Relaxed structures: P63/mmc Nb4AlC3(0001) on P-4m2 AlGaAs2(100) [zincblende (110)]

8 cells of Nb4AlC3(0001) on 3 of AlGaAs2(100), with [1-100] along [001]; the film is strained by +4.5% and −4.4% in the plane and +0.3% along its normal. The learned potential PET-MAD placed the film on the substrate, for up to three pairs of terminations. DFT then relaxed up to 6 Å on each side of the interface, with the rest of the substrate held and the rest of the film rigid, and the same atoms of each slab alone.

The interface (26 Al, 36 As, 24 C, 18 Ga and 32 Nb atoms), relaxed in r2SCAN+rVV10:
136
Lattice="0 5.6719 0 -11.9877 0 0 0 0 48" pbc="T T F"
As -8.001 1.241 6.84
As -4.005 1.241 6.84
As -0.009 1.241 6.84
Al -9.998 2.427 7.497
Al -6.002 2.427 7.497
Al -2.006 2.427 7.497
Ga -7.992 0.022 8.987
Ga -3.996 0.022 8.987
Ga 0 0.022 8.987
As -9.991 4.26 9.079
As -5.995 4.26 9.079
As -1.999 4.26 9.079
As -7.995 1.405 11.053
As -3.999 1.405 11.053
As -0.003 1.405 11.053
Al -9.992 2.828 11.079
Al -5.996 2.828 11.079
Al -2 2.828 11.079
Ga -7.992 0 13.064
Ga -3.996 0 13.064
Ga 0 0 13.064
As -9.99 4.251 13.064
As -5.994 4.251 13.064
As -1.998 4.251 13.064
As -7.992 1.421 15.062
As -3.996 1.421 15.062
As 0 1.421 15.062
Al -9.99 2.836 15.062
Al -5.994 2.836 15.062
Al -1.998 2.836 15.062
Ga -7.992 0 17.06
Ga -3.996 0 17.06
Ga 0 0 17.06
As -9.99 4.251 17.06
As -5.994 4.251 17.06
As -1.998 4.251 17.06
As -7.992 1.421 19.058
As -3.996 1.421 19.058
As 0 1.421 19.058
Al -9.99 2.836 19.058
Al -5.994 2.836 19.058
Al -1.998 2.836 19.058
Ga -7.992 0 21.056
Ga -3.996 0 21.056
Ga 0 0 21.056
As -9.99 4.251 21.056
As -5.994 4.251 21.056
As -1.998 4.251 21.056
As -7.992 1.421 23.054
As -3.996 1.421 23.054
As 0 1.421 23.054
Al -9.99 2.836 23.054
Al -5.994 2.836 23.054
Al -1.998 2.836 23.054
Ga -7.978 5.646 25.023
Ga -3.995 5.648 25.027
Ga -0.013 5.649 25.024
As -5.996 4.246 25.06
As -1.994 4.248 25.058
As -9.99 4.253 25.073
As -3.995 1.527 26.918
As -7.959 1.377 27.008
As -0.034 1.379 27.009
Al -9.99 2.735 26.996
Al -6.006 2.904 27.112
Al -1.987 2.906 27.109
Ga -3.972 0.774 29.169
Ga -11.76 0.539 29.284
Ga -8.218 0.536 29.284
As -5.875 3.973 29.327
As -2.128 3.982 29.323
As -9.991 3.292 29.375
Nb -9.99 5.024 31.331
Nb -3.996 4.999 31.301
Nb -5.492 2.246 31.367
Nb -2.5 2.245 31.366
Nb -11.473 2.261 31.395
Nb -8.505 2.262 31.394
Nb -6.965 5.082 31.418
Nb -1.027 5.082 31.416
C -3.996 1.248 32.538
C -9.989 1.293 32.519
C -6.99 1.276 32.548
C -1.002 1.276 32.547
C -11.495 4.133 32.549
C -8.484 4.133 32.549
C -5.485 4.077 32.569
C -2.507 4.079 32.568
Nb -11.474 0.326 33.835
Nb -8.506 0.327 33.835
Nb -5.497 0.294 33.831
Nb -2.495 0.294 33.831
Nb -7.003 3.136 33.857
Nb -3.996 3.128 33.856
Nb -0.989 3.136 33.856
Nb -9.989 3.176 33.861
C -11.484 2.175 35.192
C -8.496 2.175 35.192
C -5.497 2.166 35.183
C -2.494 2.166 35.183
C -9.99 5.014 35.192
C -6.994 5.014 35.19
C -3.996 5 35.187
C -0.997 5.014 35.19
Nb -9.989 1.199 36.52
Nb -6.993 1.199 36.52
Nb -3.996 1.199 36.52
Nb -0.999 1.199 36.52
Nb -11.488 4.035 36.52
Nb -8.491 4.035 36.52
Nb -5.494 4.035 36.52
Nb -2.497 4.035 36.52
C -11.488 0.234 37.827
C -8.491 0.234 37.827
C -5.494 0.234 37.827
C -2.497 0.234 37.827
C -9.99 3.07 37.827
C -6.993 3.07 37.827
C -3.996 3.07 37.827
C -0.999 3.07 37.827
Nb -11.489 2.101 39.008
Nb -8.492 2.101 39.008
Nb -5.495 2.101 39.008
Nb -2.498 2.101 39.008
Nb -9.99 4.937 39.008
Nb -6.993 4.937 39.008
Nb -3.996 4.937 39.008
Nb -0.999 4.937 39.008
Al -9.984 1.128 41.223
Al -6.987 1.128 41.223
Al -3.99 1.128 41.223
Al -0.993 1.128 41.223
Al -11.483 3.964 41.223
Al -8.486 3.964 41.223
Al -5.489 3.964 41.223
Al -2.492 3.964 41.223

The strained slab of P63/mmc Nb4AlC3(0001) alone (8 Al, 24 C and 32 Nb atoms), relaxed in r2SCAN+rVV10:
64
Lattice="0 5.6719 0 -11.9877 0 0 0 0 23.04" pbc="T T F"
Nb -11.487 2.191 6.617
Nb -8.49 2.191 6.617
Nb -5.493 2.191 6.617
Nb -2.496 2.191 6.617
Nb -9.989 5.027 6.617
Nb -6.992 5.027 6.617
Nb -3.995 5.027 6.617
Nb -0.998 5.027 6.617
C -9.988 1.225 7.74
C -6.992 1.225 7.74
C -3.994 1.225 7.74
C -0.998 1.225 7.74
C -11.487 4.061 7.74
C -8.49 4.061 7.74
C -5.493 4.061 7.74
C -2.496 4.061 7.74
Nb -11.487 0.267 9.069
Nb -8.49 0.267 9.069
Nb -5.493 0.267 9.069
Nb -2.496 0.267 9.069
Nb -9.989 3.103 9.069
Nb -6.992 3.103 9.069
Nb -3.995 3.103 9.069
Nb -0.998 3.103 9.069
C -11.487 2.131 10.41
C -8.49 2.131 10.41
C -5.493 2.131 10.41
C -2.496 2.131 10.41
C -9.988 4.967 10.41
C -6.992 4.967 10.41
C -3.995 4.967 10.41
C -0.998 4.967 10.41
Nb -9.988 1.159 11.736
Nb -6.991 1.159 11.736
Nb -3.994 1.159 11.736
Nb -0.997 1.159 11.736
Nb -11.487 3.995 11.736
Nb -8.49 3.995 11.736
Nb -5.493 3.995 11.736
Nb -2.496 3.995 11.736
C -11.487 0.194 13.043
C -8.49 0.194 13.043
C -5.493 0.194 13.043
C -2.496 0.194 13.043
C -9.989 3.03 13.043
C -6.992 3.03 13.043
C -3.995 3.03 13.043
C -0.998 3.03 13.043
Nb -11.487 2.061 14.224
Nb -8.49 2.061 14.224
Nb -5.493 2.061 14.224
Nb -2.497 2.061 14.224
Nb -9.989 4.896 14.224
Nb -6.992 4.896 14.224
Nb -3.995 4.896 14.224
Nb -0.998 4.896 14.224
Al -9.983 1.087 16.438
Al -6.986 1.087 16.438
Al -3.989 1.087 16.438
Al -0.992 1.087 16.438
Al -11.481 3.923 16.438
Al -8.484 3.923 16.438
Al -5.488 3.923 16.438
Al -2.491 3.923 16.438

The interface (26 Al, 36 As, 24 C, 18 Ga and 32 Nb atoms), relaxed in r2SCAN+rVV10:
136
Lattice="0 5.6719 0 -11.9877 0 0 0 0 48" pbc="T T F"
As -9.993 4.082 6.838
As -5.997 4.082 6.838
As -2.001 4.082 6.838
Ga -7.995 5.254 7.53
Ga -3.999 5.254 7.53
Ga -0.003 5.254 7.53
Al -9.99 2.846 8.969
Al -5.994 2.846 8.969
Al -1.998 2.846 8.969
As -7.994 1.431 9.087
As -3.998 1.431 9.087
As -0.002 1.431 9.087
As -9.987 4.216 11.042
As -5.991 4.216 11.042
As -1.995 4.216 11.042
Ga -11.984 5.653 11.085
Ga -7.988 5.653 11.085
Ga -3.992 5.653 11.085
As -7.992 1.421 13.063
As -3.996 1.421 13.063
As 0 1.421 13.063
Al -9.99 2.836 13.063
Al -5.994 2.836 13.063
Al -1.998 2.836 13.063
Ga -7.992 0 15.061
Ga -3.996 0 15.061
Ga 0 0 15.061
As -9.99 4.251 15.061
As -5.994 4.251 15.061
As -1.998 4.251 15.061
As -7.992 1.421 17.059
As -3.996 1.421 17.059
As 0 1.421 17.059
Al -9.99 2.836 17.059
Al -5.994 2.836 17.059
Al -1.998 2.836 17.059
Ga -7.992 0 19.057
Ga -3.996 0 19.057
Ga 0 0 19.057
As -9.99 4.251 19.057
As -5.994 4.251 19.057
As -1.998 4.251 19.057
As -7.992 1.421 21.055
As -3.996 1.421 21.055
As 0 1.421 21.055
Al -9.99 2.836 21.055
Al -5.994 2.836 21.055
Al -1.998 2.836 21.055
Ga -7.992 0 23.053
Ga -3.996 0 23.053
Ga 0 0 23.053
As -9.99 4.251 23.053
As -5.994 4.251 23.053
As -1.998 4.251 23.053
As -7.991 1.45 25.044
Al -1.998 2.764 24.98
As -11.978 1.408 25.063
As -4.006 1.408 25.063
Al -9.981 2.844 25.057
Al -6.002 2.845 25.057
As -1.999 4.086 26.98
As -9.965 4.339 26.999
As -6.019 4.337 27.002
Ga -3.924 5.606 27.017
Ga -0.075 5.607 27.018
Ga -7.992 0.184 27.155
Al -2.001 3.114 29.226
Al -10.143 3.632 29.287
Al -5.827 3.622 29.287
As -3.739 0.614 29.381
As -0.265 0.616 29.381
As -7.995 1.358 29.373
Nb -2.003 5.214 31.344
Nb -3.538 2.309 31.389
Nb -0.468 2.309 31.39
Nb -10.994 5.181 31.434
Nb -7.997 5.205 31.405
Nb -4.999 5.181 31.434
Nb -9.448 2.325 31.472
Nb -6.546 2.326 31.472
C -10.978 1.374 32.609
C -5.016 1.374 32.609
C -2.003 1.399 32.555
C -9.488 4.203 32.616
C -6.506 4.203 32.616
C -3.509 4.22 32.551
C -0.497 4.219 32.551
C -7.997 1.319 32.656
Nb -2.003 3.26 33.844
Nb -9.504 0.394 33.914
Nb -6.49 0.394 33.914
Nb -3.484 0.435 33.883
Nb -0.522 0.435 33.883
Nb -11.008 3.24 33.889
Nb -7.997 3.232 33.915
Nb -4.986 3.24 33.889
C -9.502 2.273 35.243
C -6.492 2.273 35.243
C -3.494 2.276 35.23
C -0.512 2.276 35.23
C -11.007 5.111 35.233
C -7.997 5.107 35.237
C -4.986 5.111 35.233
C -2.003 5.108 35.221
Nb -10.994 1.301 36.568
Nb -7.997 1.301 36.568
Nb -5 1.301 36.568
Nb -2.003 1.301 36.568
Nb -9.495 4.137 36.568
Nb -6.498 4.137 36.568
Nb -3.501 4.137 36.568
Nb -0.504 4.137 36.568
C -9.495 0.336 37.875
C -6.498 0.336 37.875
C -3.502 0.336 37.875
C -0.505 0.336 37.875
C -10.994 3.172 37.875
C -7.997 3.172 37.875
C -5 3.172 37.875
C -2.003 3.172 37.875
Nb -9.496 2.203 39.056
Nb -6.499 2.203 39.056
Nb -3.502 2.203 39.056
Nb -0.505 2.203 39.056
Nb -10.994 5.039 39.056
Nb -7.997 5.039 39.056
Nb -5 5.039 39.056
Nb -2.003 5.039 39.056
Al -10.988 1.23 41.27
Al -7.991 1.23 41.27
Al -4.995 1.23 41.27
Al -1.998 1.23 41.27
Al -9.49 4.065 41.27
Al -6.493 4.065 41.27
Al -3.496 4.065 41.27
Al -0.499 4.065 41.27

The interface (26 Al, 36 As, 24 C, 18 Ga and 32 Nb atoms), relaxed in r2SCAN+rVV10:
136
Lattice="0 5.6719 0 -11.9877 0 0 0 0 48" pbc="T T F"
As -9.993 4.082 6.857
As -5.997 4.082 6.857
As -2.001 4.082 6.857
Ga -7.995 5.254 7.549
Ga -3.999 5.254 7.549
Ga -0.003 5.254 7.549
Al -9.99 2.846 8.989
Al -5.994 2.846 8.989
Al -1.998 2.846 8.989
As -7.994 1.431 9.107
As -3.998 1.431 9.107
As -0.002 1.431 9.107
As -9.987 4.216 11.061
As -5.991 4.216 11.061
As -1.995 4.216 11.061
Ga -11.984 5.653 11.104
Ga -7.988 5.653 11.104
Ga -3.992 5.653 11.104
As -7.992 1.421 13.083
As -3.996 1.421 13.083
As 0 1.421 13.083
Al -9.99 2.836 13.083
Al -5.994 2.836 13.083
Al -1.998 2.836 13.083
Ga -7.992 0 15.081
Ga -3.996 0 15.081
Ga 0 0 15.081
As -9.99 4.251 15.081
As -5.994 4.251 15.081
As -1.998 4.251 15.081
As -7.992 1.421 17.079
As -3.996 1.421 17.079
As 0 1.421 17.079
Al -9.99 2.836 17.079
Al -5.994 2.836 17.079
Al -1.998 2.836 17.079
Ga -7.992 0 19.077
Ga -3.996 0 19.077
Ga 0 0 19.077
As -9.99 4.251 19.077
As -5.994 4.251 19.077
As -1.998 4.251 19.077
As -7.992 1.421 21.075
As -3.996 1.421 21.075
As 0 1.421 21.075
Al -9.99 2.836 21.075
Al -5.994 2.836 21.075
Al -1.998 2.836 21.075
Ga -7.992 0 23.073
Ga -3.996 0 23.073
Ga 0 0 23.073
As -9.99 4.251 23.073
As -5.994 4.251 23.073
As -1.998 4.251 23.073
Al -5.997 2.818 25.047
As -8.006 1.421 25.073
As -3.986 1.422 25.071
As -0.002 1.417 25.097
Al -10 2.834 25.064
Al -1.991 2.834 25.063
As -5.998 4.283 26.98
As -1.988 4.262 27.049
Ga -0.003 0.003 27.112
As -10.005 4.261 27.052
Ga -7.996 5.664 27.069
Ga -3.999 5.661 27.064
As -7.978 1.449 29.029
As -4.019 1.445 29.022
Al -5.996 2.956 28.998
Al -9.957 3.01 29.139
Al -2.045 3.005 29.131
As -0.005 1.408 29.24
Al -7.566 0.857 31.4
Al -4.409 0.858 31.398
Al -11.973 3.647 31.438
Al -9.09 3.797 31.439
Al -5.986 3.817 31.386
Al -2.877 3.798 31.437
Al -10.585 0.801 31.464
Al -1.384 0.802 31.463
Nb -10.487 2.661 33.648
Nb -7.494 2.695 33.606
Nb -4.475 2.696 33.605
Nb -1.481 2.661 33.647
Nb -11.978 5.485 33.648
Nb -8.997 5.519 33.62
Nb -5.985 5.538 33.587
Nb -2.972 5.52 33.618
C -11.979 1.695 34.833
C -8.977 1.718 34.813
C -5.985 1.735 34.788
C -2.992 1.719 34.812
C -10.476 4.547 34.841
C -1.493 4.547 34.84
C -7.481 4.572 34.805
C -4.488 4.572 34.803
Nb -10.475 0.766 36.121
Nb -7.478 0.776 36.099
Nb -4.492 0.776 36.098
Nb -1.495 0.766 36.12
Nb -11.979 3.587 36.13
Nb -8.975 3.597 36.116
Nb -5.985 3.604 36.1
Nb -2.995 3.598 36.115
C -10.48 2.626 37.456
C -7.483 2.626 37.456
C -4.486 2.626 37.456
C -1.489 2.626 37.456
C -11.979 5.462 37.456
C -8.982 5.462 37.456
C -5.985 5.462 37.456
C -2.988 5.462 37.456
Nb -11.979 1.649 38.752
Nb -8.982 1.649 38.752
Nb -5.985 1.649 38.752
Nb -2.988 1.649 38.752
Nb -10.48 4.485 38.752
Nb -7.483 4.485 38.752
Nb -4.486 4.485 38.752
Nb -1.489 4.485 38.752
C -10.48 0.699 40.127
C -7.483 0.699 40.127
C -4.486 0.699 40.127
C -1.489 0.699 40.127
C -11.979 3.535 40.127
C -8.982 3.535 40.127
C -5.985 3.535 40.127
C -2.988 3.535 40.127
Nb -10.479 2.569 41.243
Nb -7.482 2.569 41.243
Nb -4.485 2.569 41.243
Nb -1.488 2.569 41.243
Nb -11.977 5.405 41.243
Nb -8.98 5.405 41.243
Nb -5.983 5.405 41.243
Nb -2.986 5.405 41.243

The strained slab of P63/mmc Nb4AlC3(0001) alone (8 Al, 24 C and 32 Nb atoms), relaxed in r2SCAN+rVV10:
64
Lattice="0 5.6719 0 -11.9877 0 0 0 0 23.04" pbc="T T F"
Al -10.485 0.862 6.566
Al -7.487 0.862 6.566
Al -4.491 0.862 6.566
Al -1.495 0.862 6.566
Al -11.984 3.7 6.566
Al -8.986 3.7 6.566
Al -5.989 3.7 6.566
Al -2.993 3.7 6.566
Nb -10.485 2.701 8.819
Nb -7.488 2.701 8.819
Nb -4.491 2.701 8.819
Nb -1.494 2.701 8.819
Nb -11.984 5.537 8.82
Nb -8.987 5.537 8.82
Nb -5.99 5.537 8.82
Nb -2.993 5.537 8.82
C -11.984 1.743 10.01
C -8.987 1.743 10.01
C -5.99 1.743 10.01
C -2.993 1.743 10.01
C -10.485 4.578 10.01
C -7.488 4.578 10.01
C -4.492 4.578 10.011
C -1.494 4.578 10.01
Nb -10.485 0.787 11.309
Nb -7.488 0.787 11.309
Nb -4.492 0.787 11.309
Nb -1.494 0.787 11.309
Nb -11.984 3.622 11.309
Nb -8.987 3.622 11.309
Nb -5.99 3.622 11.309
Nb -2.993 3.622 11.309
C -10.485 2.649 12.651
C -7.488 2.649 12.651
C -4.492 2.649 12.651
C -1.494 2.649 12.651
C -11.984 5.485 12.651
C -8.987 5.485 12.651
C -5.99 5.485 12.651
C -2.993 5.485 12.651
Nb -11.984 1.672 13.947
Nb -8.987 1.672 13.947
Nb -5.99 1.672 13.947
Nb -2.993 1.672 13.947
Nb -10.485 4.508 13.947
Nb -7.489 4.508 13.947
Nb -4.492 4.508 13.947
Nb -1.495 4.508 13.947
C -10.485 0.722 15.322
C -7.488 0.722 15.322
C -4.492 0.722 15.322
C -1.495 0.722 15.322
C -11.984 3.558 15.322
C -8.987 3.558 15.322
C -5.99 3.558 15.322
C -2.993 3.558 15.322
Nb -10.484 2.591 16.439
Nb -7.487 2.591 16.439
Nb -4.49 2.591 16.439
Nb -1.493 2.591 16.439
Nb -11.982 5.427 16.439
Nb -8.986 5.427 16.439
Nb -5.989 5.427 16.439
Nb -2.992 5.427 16.439
